Relaxed structures from a DFT study of these cases:
- a 2-atom Co cluster on 4H-SiC(0001), with one H on each top Si atom
- a single Co adatom on 4H-SiC(0001), with one H on each top Si atom
- a 3-atom Co cluster on 4H-SiC(0001), with one H on each top Si atom

They can include metastable forms and reference structures, such as a clean host or a free molecule. Learned potentials proposed many of the starting structures, and made any amorphous part.

A slab (C48CoH24Si48, net moment 3 μB), relaxed in r2SCAN+rVV10 with the first 36 atoms held:
121
Lattice="10.6518 0 0 -5.3259 9.2248 0 0 0 29.3" pbc="T T F"
H 0 0 2
H 5.326 0 2
H 2.663 1.537 2
H 7.989 1.537 2
H 0 3.075 2
H 5.326 3.075 2
H -2.663 4.612 2
H 2.663 4.612 2
H 0 6.15 2
H 5.326 6.15 2
H -2.663 7.687 2
H 2.663 7.687 2
C 0 0 3.098
C 5.326 0 3.098
C 2.663 1.537 3.098
C 7.989 1.537 3.098
C 0 3.075 3.098
C 5.326 3.075 3.098
C -2.663 4.612 3.098
C 2.663 4.612 3.098
C 0 6.15 3.098
C 5.326 6.15 3.098
C -2.663 7.687 3.098
C 2.663 7.687 3.098
Si 3.551 0 3.729
Si 8.876 0 3.729
Si 0.888 1.537 3.729
Si 6.214 1.537 3.729
Si -1.775 3.075 3.729
Si 3.551 3.075 3.729
Si 0.888 4.612 3.729
Si 6.214 4.612 3.729
Si -1.775 6.15 3.729
Si 3.551 6.15 3.729
Si -4.438 7.687 3.729
Si 0.888 7.687 3.729
C 8.877 0 5.617
C 0.888 1.537 5.614
C 6.213 1.536 5.617
C 3.551 3.074 5.614
C 8.874 3.075 5.613
C 0.887 4.612 5.614
C 6.214 4.612 5.617
C -1.776 6.149 5.617
C 3.552 6.152 5.613
C -4.438 7.687 5.617
C 0.888 7.687 5.617
C -1.774 9.222 5.613
Si 0 0 6.244
Si 2.664 1.533 6.237
Si 7.988 1.537 6.245
Si -0.004 3.074 6.237
Si 5.326 3.074 6.244
Si 2.665 4.615 6.237
Si 7.988 4.611 6.245
Si 0 6.149 6.244
Si 5.326 6.15 6.245
Si -2.663 7.686 6.245
Si 2.663 7.686 6.245
Si 0 9.224 6.245
C 0 0 8.128
C 5.325 -0.001 8.129
C 2.665 1.531 8.114
C 7.988 1.536 8.129
C -0.006 3.074 8.114
C 5.325 3.074 8.127
C -2.663 4.611 8.129
C 2.665 4.616 8.114
C 0 6.148 8.127
C 5.325 6.149 8.129
C -2.663 7.686 8.129
C 2.663 7.686 8.129
Si 1.775 3.073 8.713
Si 1.775 -0.001 8.761
Si -0.888 1.536 8.761
Si 4.436 1.536 8.761
Si 7.1 3.074 8.762
Si -0.888 4.61 8.761
Si 4.437 4.61 8.761
Si 1.774 6.147 8.761
Si 7.1 6.149 8.765
Si -0.888 7.685 8.762
Si 4.438 7.686 8.762
Si 1.775 9.223 8.765
C 1.774 3.073 10.58
C 1.774 0.002 10.657
C -0.885 1.537 10.658
C 4.435 1.539 10.658
C 7.101 3.073 10.652
C -0.884 4.61 10.658
C 4.434 4.608 10.658
C 1.774 6.144 10.658
C 7.1 6.148 10.657
C -0.889 7.686 10.652
C 4.437 7.685 10.652
C 1.775 9.223 10.657
Si 2.651 1.557 11.244
Si 0.023 3.074 11.244
Si 2.65 4.59 11.245
Si 7.99 1.538 11.273
Si 5.327 3.074 11.274
Si 7.99 4.608 11.272
Si 5.323 6.148 11.273
Si -0.001 6.15 11.274
Si -2.662 7.688 11.272
Si 2.664 7.684 11.272
Si -0.003 9.223 11.273
Si 5.325 9.222 11.274
H 7.991 1.542 12.759
H 2.612 1.621 12.801
H 0.098 3.073 12.8
H 5.334 3.074 12.761
H 2.614 4.527 12.803
H 7.991 4.605 12.759
H 5.319 6.149 12.759
H -0.005 6.156 12.76
H -2.659 7.692 12.759
H 2.666 7.681 12.759
H -0.007 9.223 12.759
H 5.321 9.215 12.759
Co 1.775 3.075 13.397

A slab (C48CoH24Si48, net moment 3 μB), relaxed in r2SCAN+rVV10 with the first 36 atoms held:
121
Lattice="10.6518 0 0 -5.3259 9.2248 0 0 0 29.3" pbc="T T F"
H 0 0 2
H 5.326 0 2
H 2.663 1.537 2
H 7.989 1.537 2
H 0 3.075 2
H 5.326 3.075 2
H -2.663 4.612 2
H 2.663 4.612 2
H 0 6.15 2
H 5.326 6.15 2
H -2.663 7.687 2
H 2.663 7.687 2
C 0 0 3.098
C 5.326 0 3.098
C 2.663 1.537 3.098
C 7.989 1.537 3.098
C 0 3.075 3.098
C 5.326 3.075 3.098
C -2.663 4.612 3.098
C 2.663 4.612 3.098
C 0 6.15 3.098
C 5.326 6.15 3.098
C -2.663 7.687 3.098
C 2.663 7.687 3.098
Si 3.551 0 3.729
Si 8.876 0 3.729
Si 0.888 1.537 3.729
Si 6.214 1.537 3.729
Si -1.775 3.075 3.729
Si 3.551 3.075 3.729
Si 0.888 4.612 3.729
Si 6.214 4.612 3.729
Si -1.775 6.15 3.729
Si 3.551 6.15 3.729
Si -4.438 7.687 3.729
Si 0.888 7.687 3.729
C 3.551 -0.001 5.617
C 8.876 -0.001 5.614
C 0.889 1.538 5.614
C 6.211 1.537 5.613
C -1.775 3.075 5.614
C 3.551 3.075 5.617
C 0.889 4.614 5.614
C 6.213 4.611 5.617
C -1.775 6.149 5.617
C 3.551 6.15 5.617
C -4.436 7.684 5.614
C 0.887 7.687 5.617
Si 5.325 0 6.245
Si 2.663 1.537 6.243
Si 7.985 1.537 6.236
Si 0.002 3.077 6.237
Si 5.325 3.074 6.246
Si 2.663 4.612 6.245
Si 7.988 4.611 6.244
Si 0 6.149 6.245
Si 5.326 6.149 6.245
Si -2.663 7.686 6.246
Si 2.663 7.687 6.244
Si -5.324 9.221 6.237
C 2.662 1.536 8.127
C 7.982 1.536 8.113
C 0.003 3.079 8.114
C 5.325 3.074 8.13
C 2.662 4.611 8.129
C 7.988 4.61 8.127
C 0 6.149 8.129
C 5.326 6.149 8.129
C -2.664 7.686 8.129
C 2.663 7.688 8.127
C -0.001 9.224 8.129
C 5.329 9.218 8.113
Si 9.764 1.536 8.711
Si 4.437 1.536 8.762
Si 1.774 3.073 8.761
Si 7.101 3.073 8.761
Si -0.889 4.61 8.761
Si 4.437 4.611 8.765
Si 1.775 6.149 8.762
Si 7.1 6.148 8.762
Si -0.889 7.685 8.765
Si 4.437 7.687 8.761
Si -3.552 9.224 8.761
Si 1.775 9.224 8.761
C -0.887 1.536 10.577
C 1.771 0.002 10.658
C 7.104 0 10.658
C 4.438 1.536 10.652
C 1.771 3.07 10.658
C 7.105 3.072 10.658
C -0.891 4.607 10.659
C 4.437 4.61 10.657
C 1.773 6.147 10.652
C 7.099 6.149 10.652
C -0.889 7.686 10.657
C 4.435 7.689 10.658
Si 10.638 0.02 11.244
Si 8.013 1.536 11.241
Si -0.013 3.052 11.245
Si 5.326 0.002 11.272
Si 2.665 1.536 11.274
Si 5.327 3.071 11.272
Si 2.659 4.611 11.272
Si 7.986 4.613 11.274
Si 0 6.147 11.273
Si 5.326 6.151 11.273
Si -2.667 7.686 11.273
Si 2.66 7.683 11.274
H 5.328 0.006 12.759
H 10.599 0.087 12.803
H 2.671 1.536 12.76
H 8.089 1.535 12.795
H -0.053 2.985 12.805
H 5.328 3.068 12.758
H 2.655 4.611 12.759
H 7.981 4.619 12.761
H 0.003 6.145 12.759
H 5.329 6.152 12.76
H -2.671 7.686 12.759
H 2.655 7.677 12.76
Co -0.887 1.537 13.395

A slab (C48CoH24Si48, net moment 1 μB), relaxed in r2SCAN+rVV10 with the first 36 atoms held:
121
Lattice="10.6518 0 0 -5.3259 9.2248 0 0 0 29.3" pbc="T T F"
H 0 0 2
H 5.326 0 2
H 2.663 1.537 2
H 7.989 1.537 2
H 0 3.075 2
H 5.326 3.075 2
H -2.663 4.612 2
H 2.663 4.612 2
H 0 6.15 2
H 5.326 6.15 2
H -2.663 7.687 2
H 2.663 7.687 2
C 0 0 3.098
C 5.326 0 3.098
C 2.663 1.537 3.098
C 7.989 1.537 3.098
C 0 3.075 3.098
C 5.326 3.075 3.098
C -2.663 4.612 3.098
C 2.663 4.612 3.098
C 0 6.15 3.098
C 5.326 6.15 3.098
C -2.663 7.687 3.098
C 2.663 7.687 3.098
Si 3.551 0 3.729
Si 8.876 0 3.729
Si 0.888 1.537 3.729
Si 6.214 1.537 3.729
Si -1.775 3.075 3.729
Si 3.551 3.075 3.729
Si 0.888 4.612 3.729
Si 6.214 4.612 3.729
Si -1.775 6.15 3.729
Si 3.551 6.15 3.729
Si -4.438 7.687 3.729
Si 0.888 7.687 3.729
C 8.877 0 5.619
C 0.889 1.534 5.614
C 6.214 1.538 5.619
C -1.775 3.074 5.615
C 3.55 3.074 5.619
C 0.888 4.612 5.615
C 6.21 4.612 5.614
C -1.775 6.149 5.615
C 3.55 6.149 5.619
C -4.438 7.686 5.619
C 0.89 7.69 5.614
C -1.775 9.223 5.619
Si 5.326 -0.001 6.247
Si 2.663 1.535 6.247
Si 7.989 1.537 6.248
Si 0.002 3.069 6.237
Si 5.325 3.074 6.247
Si 2.661 4.611 6.247
Si 7.984 4.611 6.238
Si 5.325 6.148 6.247
Si 0.002 6.153 6.237
Si -2.663 7.685 6.247
Si 2.663 7.687 6.247
Si 5.326 9.223 6.247
C 2.662 1.534 8.132
C 7.989 1.538 8.135
C 0.002 3.068 8.115
C 5.324 3.073 8.132
C 2.66 4.61 8.134
C 7.982 4.611 8.115
C 5.324 6.147 8.132
C 0.002 6.153 8.115
C -2.663 7.683 8.134
C 2.662 7.686 8.132
C 0 9.223 8.132
C 5.326 9.222 8.132
Si -0.889 4.61 8.72
Si 7.101 0 8.767
Si -0.886 1.536 8.766
Si 4.437 1.535 8.767
Si 1.772 3.07 8.766
Si 7.1 3.075 8.766
Si 4.435 4.61 8.768
Si 1.772 6.149 8.766
Si 7.1 6.144 8.766
Si -0.886 7.684 8.766
Si 4.437 7.685 8.767
Si -3.551 9.22 8.768
C -0.888 4.611 10.551
C 7.105 0.005 10.658
C -0.882 1.536 10.668
C 4.438 1.535 10.66
C 1.772 3.067 10.668
C 7.098 3.079 10.668
C 4.43 4.611 10.658
C 7.097 6.143 10.668
C 1.772 6.154 10.667
C -0.882 7.686 10.667
C 4.437 7.686 10.66
C -3.547 9.216 10.658
Si -0.01 3.091 11.245
Si -2.643 4.611 11.245
Si -0.01 6.132 11.245
Si 5.332 0.002 11.277
Si 2.663 1.529 11.277
Si 7.993 1.544 11.289
Si 5.32 3.078 11.277
Si 2.654 4.611 11.288
Si 5.319 6.145 11.277
Si -2.659 7.679 11.288
Si 2.662 7.693 11.277
Si -5.32 9.22 11.277
Co -0.888 4.611 12.642
H 5.335 0.004 12.768
H 2.663 1.525 12.768
H 7.98 1.521 12.776
H 5.316 3.079 12.768
H 2.679 4.612 12.776
H 5.316 6.143 12.768
H -2.671 7.7 12.776
H 2.662 7.697 12.768
H -5.317 9.218 12.768
H -0.073 3.192 12.864
H -2.525 4.607 12.864
H -0.069 6.029 12.863

A slab (C48CoH24Si48, net moment 1 μB), relaxed in PBEsol with the first 36 atoms held:
121
Lattice="10.6518 0 0 -5.3259 9.2248 0 0 0 29.3" pbc="T T F"
H 0 0 2
H 5.326 0 2
H 2.663 1.537 2
H 7.989 1.537 2
H 0 3.075 2
H 5.326 3.075 2
H -2.663 4.612 2
H 2.663 4.612 2
H 0 6.15 2
H 5.326 6.15 2
H -2.663 7.687 2
H 2.663 7.687 2
C 0 0 3.098
C 5.326 0 3.098
C 2.663 1.537 3.098
C 7.989 1.537 3.098
C 0 3.075 3.098
C 5.326 3.075 3.098
C -2.663 4.612 3.098
C 2.663 4.612 3.098
C 0 6.15 3.098
C 5.326 6.15 3.098
C -2.663 7.687 3.098
C 2.663 7.687 3.098
Si 3.551 0 3.729
Si 8.876 0 3.729
Si 0.888 1.537 3.729
Si 6.214 1.537 3.729
Si -1.775 3.075 3.729
Si 3.551 3.075 3.729
Si 0.888 4.612 3.729
Si 6.214 4.612 3.729
Si -1.775 6.15 3.729
Si 3.551 6.15 3.729
Si -4.438 7.687 3.729
Si 0.888 7.687 3.729
C 3.551 -0.001 5.619
C 8.877 0.001 5.619
C 0.89 1.534 5.615
C 6.214 1.538 5.619
C -1.775 3.075 5.616
C 3.55 3.075 5.619
C 0.888 4.612 5.616
C 6.21 4.612 5.615
C 3.55 6.15 5.619
C -1.775 6.15 5.616
C -4.438 7.686 5.619
C 0.89 7.69 5.615
Si 0.001 -0.001 6.249
Si 5.327 0 6.249
Si 2.663 1.536 6.249
Si 7.99 1.539 6.25
Si 0.003 3.071 6.24
Si 5.325 3.075 6.249
Si 2.662 4.612 6.25
Si 7.984 4.612 6.24
Si 5.325 6.149 6.249
Si 0.003 6.154 6.24
Si -2.662 7.686 6.25
Si 2.663 7.688 6.249
C 0.001 -0.001 8.135
C 5.327 0 8.135
C 2.663 1.536 8.135
C 7.991 1.54 8.138
C 0.003 3.069 8.12
C 5.325 3.075 8.135
C 2.66 4.612 8.138
C 7.983 4.612 8.12
C 5.325 6.149 8.135
C 0.003 6.155 8.12
C -2.661 7.685 8.138
C 2.663 7.688 8.135
Si -0.887 4.612 8.725
Si 7.103 0.002 8.772
Si -0.884 1.538 8.771
Si 4.439 1.537 8.771
Si 1.774 3.072 8.771
Si 7.101 3.078 8.771
Si 4.436 4.612 8.772
Si 7.1 6.147 8.771
Si 1.774 6.152 8.771
Si -0.884 7.687 8.771
Si 4.439 7.687 8.771
Si -3.549 9.222 8.772
C -0.888 4.612 10.561
C 7.106 0.008 10.664
C -0.88 1.535 10.673
C 4.439 1.537 10.665
C 1.774 3.068 10.673
C 7.096 3.08 10.674
C 4.428 4.612 10.664
C 7.096 6.145 10.673
C 1.774 6.157 10.673
C -0.88 7.689 10.673
C 4.438 7.687 10.665
C -3.545 9.216 10.664
Si -0.007 3.088 11.247
Si -2.648 4.612 11.247
Si -0.008 6.136 11.247
Si 5.333 0.005 11.284
Si 2.664 1.528 11.284
Si 7.995 1.547 11.297
Si 5.318 3.078 11.284
Si 2.652 4.612 11.297
Si 5.318 6.146 11.285
Si -2.657 7.678 11.297
Si 2.664 7.696 11.284
Si -5.318 9.219 11.285
Co -0.888 4.612 12.627
H 5.337 0.009 12.788
H 2.667 1.523 12.788
H 7.984 1.528 12.797
H 5.313 3.079 12.788
H 2.674 4.612 12.797
H 5.312 6.146 12.788
H -2.668 7.697 12.798
H 2.666 7.701 12.788
H -5.315 9.215 12.788
H -0.077 3.206 12.885
H -2.511 4.611 12.885
H -0.076 6.017 12.884

A slab (C48CoH24Si48, net moment 1 μB), relaxed in rev-vdW-DF2 with the first 36 atoms held:
121
Lattice="10.6518 0 0 -5.3259 9.2248 0 0 0 29.3" pbc="T T F"
H 0 0 2
H 5.326 0 2
H 2.663 1.537 2
H 7.989 1.537 2
H 0 3.075 2
H 5.326 3.075 2
H -2.663 4.612 2
H 2.663 4.612 2
H 0 6.15 2
H 5.326 6.15 2
H -2.663 7.687 2
H 2.663 7.687 2
C 0 0 3.098
C 5.326 0 3.098
C 2.663 1.537 3.098
C 7.989 1.537 3.098
C 0 3.075 3.098
C 5.326 3.075 3.098
C -2.663 4.612 3.098
C 2.663 4.612 3.098
C 0 6.15 3.098
C 5.326 6.15 3.098
C -2.663 7.687 3.098
C 2.663 7.687 3.098
Si 3.551 0 3.729
Si 8.876 0 3.729
Si 0.888 1.537 3.729
Si 6.214 1.537 3.729
Si -1.775 3.075 3.729
Si 3.551 3.075 3.729
Si 0.888 4.612 3.729
Si 6.214 4.612 3.729
Si -1.775 6.15 3.729
Si 3.551 6.15 3.729
Si -4.438 7.687 3.729
Si 0.888 7.687 3.729
C 3.551 -0.001 5.626
C 8.877 0.001 5.626
C 0.89 1.534 5.622
C 6.214 1.538 5.626
C -1.775 3.075 5.623
C 3.55 3.075 5.626
C 0.888 4.612 5.623
C 6.21 4.612 5.622
C -1.775 6.15 5.623
C 3.55 6.15 5.626
C -4.438 7.686 5.626
C 0.89 7.69 5.622
Si 0.001 -0.001 6.261
Si 5.327 0 6.261
Si 2.664 1.536 6.261
Si 7.99 1.538 6.262
Si 0.003 3.071 6.253
Si 5.325 3.075 6.261
Si 2.662 4.612 6.262
Si 7.985 4.612 6.253
Si 5.325 6.149 6.261
Si 0.003 6.154 6.253
Si -2.662 7.686 6.262
Si 2.664 7.688 6.261
C 0.003 3.07 8.138
C 7.984 4.612 8.138
C 0.003 6.154 8.138
C 0.001 -0.001 8.153
C 5.327 0 8.153
C 2.663 1.536 8.153
C 7.99 1.54 8.156
C 5.325 3.075 8.153
C 2.661 4.612 8.156
C 5.325 6.149 8.153
C -2.662 7.685 8.156
C 2.663 7.688 8.153
Si -0.887 4.612 8.75
Si 7.103 0.002 8.795
Si -0.885 1.538 8.793
Si 4.439 1.537 8.794
Si 1.774 3.073 8.793
Si 7.101 3.077 8.793
Si 4.436 4.612 8.794
Si 7.101 6.147 8.793
Si 1.774 6.152 8.793
Si -0.885 7.687 8.793
Si 4.439 7.687 8.794
Si -3.549 9.223 8.794
C -0.887 4.612 10.594
C 7.105 0.006 10.692
C -0.882 1.536 10.701
C 4.439 1.537 10.695
C 1.774 3.069 10.701
C 7.097 3.079 10.701
C 4.431 4.612 10.692
C 7.097 6.145 10.701
C 1.774 6.156 10.701
C -0.882 7.689 10.701
C 4.438 7.687 10.695
C -3.547 9.218 10.692
Si 5.332 0.004 11.32
Si 2.664 1.53 11.32
Si 7.993 1.544 11.331
Si -0.007 3.087 11.285
Si 5.32 3.078 11.32
Si -2.649 4.612 11.285
Si 2.655 4.612 11.33
Si -0.007 6.138 11.285
Si 5.319 6.146 11.32
Si -2.659 7.68 11.33
Si 2.664 7.694 11.32
Si -5.32 9.22 11.32
Co -0.888 4.612 12.693
H 5.335 0.006 12.82
H 2.663 1.526 12.82
H 7.981 1.524 12.828
H 5.317 3.08 12.82
H 2.679 4.612 12.827
H 5.316 6.144 12.82
H -2.671 7.701 12.827
H 2.663 7.698 12.82
H -5.316 9.219 12.82
H -0.062 3.179 12.914
H -2.541 4.611 12.914
H -0.061 6.044 12.914

A slab (C48Co2H24Si48, net moment 2 μB), relaxed in r2SCAN+rVV10 with the first 36 atoms held:
122
Lattice="10.6518 0 0 -5.3259 9.2248 0 0 0 29.3" pbc="T T F"
H 0 0 2
H 5.326 0 2
H 2.663 1.537 2
H 7.989 1.537 2
H 0 3.075 2
H 5.326 3.075 2
H -2.663 4.612 2
H 2.663 4.612 2
H 0 6.15 2
H 5.326 6.15 2
H -2.663 7.687 2
H 2.663 7.687 2
C 0 0 3.098
C 5.326 0 3.098
C 2.663 1.537 3.098
C 7.989 1.537 3.098
C 0 3.075 3.098
C 5.326 3.075 3.098
C -2.663 4.612 3.098
C 2.663 4.612 3.098
C 0 6.15 3.098
C 5.326 6.15 3.098
C -2.663 7.687 3.098
C 2.663 7.687 3.098
Si 3.551 0 3.729
Si 8.876 0 3.729
Si 0.888 1.537 3.729
Si 6.214 1.537 3.729
Si -1.775 3.075 3.729
Si 3.551 3.075 3.729
Si 0.888 4.612 3.729
Si 6.214 4.612 3.729
Si -1.775 6.15 3.729
Si 3.551 6.15 3.729
Si -4.438 7.687 3.729
Si 0.888 7.687 3.729
C 3.552 0.002 5.614
C 8.875 0.001 5.619
C 0.89 1.536 5.619
C 6.216 1.54 5.617
C -1.774 3.073 5.617
C 3.553 3.074 5.62
C 0.889 4.608 5.614
C 6.214 4.612 5.618
C -1.775 6.149 5.614
C 3.546 6.15 5.614
C 0.886 7.687 5.616
C 6.21 7.687 5.612
Si 5.327 0.003 6.242
Si 2.665 1.535 6.25
Si 0.001 3.072 6.246
Si -2.661 4.609 6.243
Si 2.663 4.609 6.245
Si 0.001 6.145 6.238
Si 5.319 6.149 6.237
Si -2.665 7.689 6.234
Si 2.659 7.688 6.247
Si 5.325 9.223 6.246
Si 7.988 1.538 6.251
Si 5.328 3.074 6.251
C 5.327 0.002 8.122
C 2.666 1.533 8.138
C 7.986 1.539 8.141
C 0.002 3.07 8.131
C 5.33 3.074 8.141
C -2.659 4.612 8.127
C 2.663 4.608 8.128
C 0.002 6.143 8.116
C 5.315 6.149 8.114
C -2.664 7.689 8.108
C 2.658 7.689 8.133
C 5.325 9.222 8.129
Si 7.094 6.155 8.724
Si -0.887 7.684 8.736
Si 7.095 0.001 8.775
Si 4.441 1.533 8.775
Si 9.764 1.534 8.768
Si 1.777 3.069 8.769
Si 7.106 3.082 8.778
Si -0.882 4.61 8.761
Si 4.437 4.611 8.763
Si 1.775 6.146 8.76
Si 4.434 7.687 8.761
Si -3.552 9.217 8.768
C 7.074 6.164 10.593
C -0.873 7.687 10.563
C 7.095 0.008 10.681
C 4.446 1.539 10.682
C 9.763 1.535 10.66
C 1.78 3.067 10.659
C 7.117 3.102 10.687
C -0.873 4.606 10.671
C 4.438 4.612 10.662
C 1.783 6.142 10.651
C 4.429 7.688 10.655
C -3.559 9.219 10.666
Si 0.012 6.152 11.246
Si 5.328 6.156 11.241
Si 2.664 1.525 11.296
Si 7.994 1.548 11.288
Si 0.008 3.063 11.278
Si 5.333 3.084 11.287
Si 2.663 4.607 11.274
Si -2.651 4.679 11.262
Si -2.652 7.677 11.271
Si 2.656 7.684 11.284
Si -0.017 9.206 11.262
Si 5.322 9.221 11.277
Co -0.928 7.595 12.587
H 5.429 6.159 12.747
H 8.003 1.549 12.779
H 2.644 1.552 12.782
H 0.006 3.061 12.768
H 5.328 3.094 12.778
H 2.66 4.612 12.765
H 2.682 7.669 12.771
H 5.31 9.216 12.767
H 7.862 4.517 12.884
H 0.159 6.39 12.873
H -0.098 9.032 12.871
Co -2.565 6.119 13.206
H -1.593 7.376 13.99

A slab (C48Co2H24Si48, net moment 2 μB), relaxed in r2SCAN+rVV10 with the first 36 atoms held:
122
Lattice="10.6518 0 0 -5.3259 9.2248 0 0 0 29.3" pbc="T T F"
H 0 0 2
H 5.326 0 2
H 2.663 1.537 2
H 7.989 1.537 2
H 0 3.075 2
H 5.326 3.075 2
H -2.663 4.612 2
H 2.663 4.612 2
H 0 6.15 2
H 5.326 6.15 2
H -2.663 7.687 2
H 2.663 7.687 2
C 0 0 3.098
C 5.326 0 3.098
C 2.663 1.537 3.098
C 7.989 1.537 3.098
C 0 3.075 3.098
C 5.326 3.075 3.098
C -2.663 4.612 3.098
C 2.663 4.612 3.098
C 0 6.15 3.098
C 5.326 6.15 3.098
C -2.663 7.687 3.098
C 2.663 7.687 3.098
Si 3.551 0 3.729
Si 8.876 0 3.729
Si 0.888 1.537 3.729
Si 6.214 1.537 3.729
Si -1.775 3.075 3.729
Si 3.551 3.075 3.729
Si 0.888 4.612 3.729
Si 6.214 4.612 3.729
Si -1.775 6.15 3.729
Si 3.551 6.15 3.729
Si -4.438 7.687 3.729
Si 0.888 7.687 3.729
C 8.877 0 5.619
C 0.889 1.536 5.613
C 6.21 1.539 5.618
C 3.551 3.075 5.619
C 8.874 3.074 5.613
C 0.89 4.615 5.613
C 6.21 4.612 5.618
C -1.774 6.147 5.618
C 3.551 6.154 5.618
C -4.437 7.684 5.617
C 0.89 7.69 5.618
C -1.773 9.222 5.617
Si 2.665 1.534 6.242
Si 7.985 1.538 6.244
Si -0.001 3.077 6.232
Si 2.665 4.617 6.244
Si 7.985 4.61 6.244
Si 0.004 6.152 6.244
Si -2.661 7.684 6.246
Si -5.323 9.222 6.242
Si 5.328 0.001 6.251
Si 5.325 3.076 6.253
Si 5.325 6.149 6.251
Si 2.663 7.689 6.254
C 5.33 0.002 8.139
C 2.664 1.532 8.123
C 7.985 1.538 8.125
C -0.002 3.08 8.104
C 5.325 3.077 8.145
C 2.665 4.617 8.125
C 7.982 4.61 8.126
C 5.323 6.148 8.139
C 0.007 6.155 8.126
C -2.66 7.682 8.129
C 2.663 7.69 8.145
C -5.321 9.221 8.123
Si -0.886 1.54 8.732
Si 1.773 3.075 8.733
Si -0.893 4.622 8.741
Si 7.105 0.005 8.783
Si 4.436 1.537 8.774
Si 7.103 3.072 8.777
Si 4.433 4.612 8.783
Si 1.778 6.148 8.777
Si 7.1 6.148 8.768
Si -0.884 7.688 8.768
Si 4.441 7.689 8.773
Si -3.546 9.218 8.761
C 9.746 1.54 10.58
C 1.783 3.092 10.58
C -0.908 4.649 10.618
C 7.105 0.008 10.695
C 4.429 1.535 10.67
C 7.101 3.072 10.684
C 4.43 4.614 10.695
C 1.779 6.149 10.684
C 7.096 6.147 10.659
C -0.881 7.691 10.659
C 4.445 7.694 10.669
C -3.539 9.206 10.666
Si -0.028 3.124 11.196
Si 0.011 0.02 11.255
Si 5.319 0.002 11.292
Si 2.641 1.538 11.255
Si 8.022 1.546 11.273
Si 5.319 3.068 11.301
Si -2.662 4.618 11.283
Si 2.64 4.588 11.272
Si -0.005 6.152 11.283
Si 5.329 6.157 11.292
Si -2.654 7.672 11.278
Si 2.673 7.69 11.3
Co -0.523 1.614 12.708
Co 1.525 2.796 12.709
H 8.238 1.56 12.822
H 5.328 3.055 12.79
H 2.519 4.409 12.822
H -2.64 4.635 12.77
H -0.031 6.142 12.77
H 5.342 6.169 12.782
H -2.652 7.669 12.768
H 2.679 7.676 12.789
H -0.024 9.221 12.782
H 2.793 1.716 12.863
H 5.106 9.201 12.862
H 0.49 2.226 13.874

A slab (C48Co2H24Si48, net moment 2 μB), relaxed in r2SCAN+rVV10 with the first 36 atoms held:
122
Lattice="10.6518 0 0 -5.3259 9.2248 0 0 0 29.3" pbc="T T F"
H 0 0 2
H 5.326 0 2
H 2.663 1.537 2
H 7.989 1.537 2
H 0 3.075 2
H 5.326 3.075 2
H -2.663 4.612 2
H 2.663 4.612 2
H 0 6.15 2
H 5.326 6.15 2
H -2.663 7.687 2
H 2.663 7.687 2
C 0 0 3.098
C 5.326 0 3.098
C 2.663 1.537 3.098
C 7.989 1.537 3.098
C 0 3.075 3.098
C 5.326 3.075 3.098
C -2.663 4.612 3.098
C 2.663 4.612 3.098
C 0 6.15 3.098
C 5.326 6.15 3.098
C -2.663 7.687 3.098
C 2.663 7.687 3.098
Si 3.551 0 3.729
Si 8.876 0 3.729
Si 0.888 1.537 3.729
Si 6.214 1.537 3.729
Si -1.775 3.075 3.729
Si 3.551 3.075 3.729
Si 0.888 4.612 3.729
Si 6.214 4.612 3.729
Si -1.775 6.15 3.729
Si 3.551 6.15 3.729
Si -4.438 7.687 3.729
Si 0.888 7.687 3.729
C 8.873 0.001 5.618
C 0.885 1.537 5.613
C 6.214 1.538 5.619
C 3.553 3.077 5.613
C 8.873 3.074 5.618
C 0.889 4.61 5.618
C 6.214 4.616 5.618
C -1.774 6.146 5.617
C 3.553 6.153 5.618
C -4.438 7.687 5.619
C 0.89 7.684 5.617
C -1.774 9.223 5.613
Si 10.647 0 6.244
Si 2.662 1.539 6.232
Si -0.004 3.073 6.244
Si 5.328 3.079 6.244
Si 2.667 4.615 6.244
Si 0.002 6.147 6.246
Si -2.66 7.684 6.242
Si 0.002 9.22 6.242
Si 7.988 1.539 6.253
Si 7.988 4.611 6.251
Si 5.326 6.152 6.253
Si 2.665 7.688 6.251
C 10.648 0 8.126
C 2.661 1.542 8.104
C 7.987 1.539 8.145
C -0.008 3.072 8.125
C 5.328 3.079 8.125
C 2.67 4.618 8.126
C 7.986 4.61 8.139
C 0.003 6.145 8.13
C 5.326 6.152 8.145
C -2.658 7.684 8.123
C 2.667 7.689 8.139
C 0.001 9.219 8.123
Si 1.777 0.002 8.732
Si 4.437 1.538 8.732
Si 1.77 3.084 8.74
Si -0.886 1.535 8.777
Si 7.096 3.075 8.783
Si -0.889 4.61 8.768
Si 4.441 4.61 8.777
Si -3.548 6.151 8.773
Si 1.779 6.15 8.768
Si -0.883 7.681 8.761
Si 4.442 7.692 8.783
Si 1.773 9.224 8.773
C 1.757 0.002 10.58
C 4.447 1.554 10.579
C 1.755 3.11 10.618
C 9.764 1.534 10.684
C 7.092 3.076 10.697
C -0.893 4.609 10.659
C 4.442 4.611 10.685
C -3.544 6.157 10.669
C 1.781 6.153 10.659
C -0.876 7.668 10.668
C 4.442 7.695 10.696
C 1.766 9.222 10.669
Si 2.637 1.586 11.193
Si 0.033 0.009 11.272
Si 5.304 0.001 11.254
Si 7.982 1.53 11.301
Si 0.001 3.08 11.282
Si 5.302 3.05 11.273
Si -2.66 4.619 11.292
Si 2.658 4.614 11.283
Si 0.009 6.134 11.279
Si 5.335 6.152 11.301
Si -2.653 7.707 11.253
Si 2.656 7.688 11.292
Co 2.15 0.08 12.715
Co 4.19 1.262 12.706
H 0.25 0.026 12.821
H 7.992 1.517 12.79
H 5.179 2.87 12.824
H 0.023 3.097 12.77
H -2.647 4.633 12.783
H 2.632 4.604 12.77
H 0.011 6.131 12.769
H 5.343 6.138 12.79
H 2.638 7.684 12.783
H 5.461 0.189 12.861
H -2.891 7.663 12.859
H 3.173 0.69 13.878
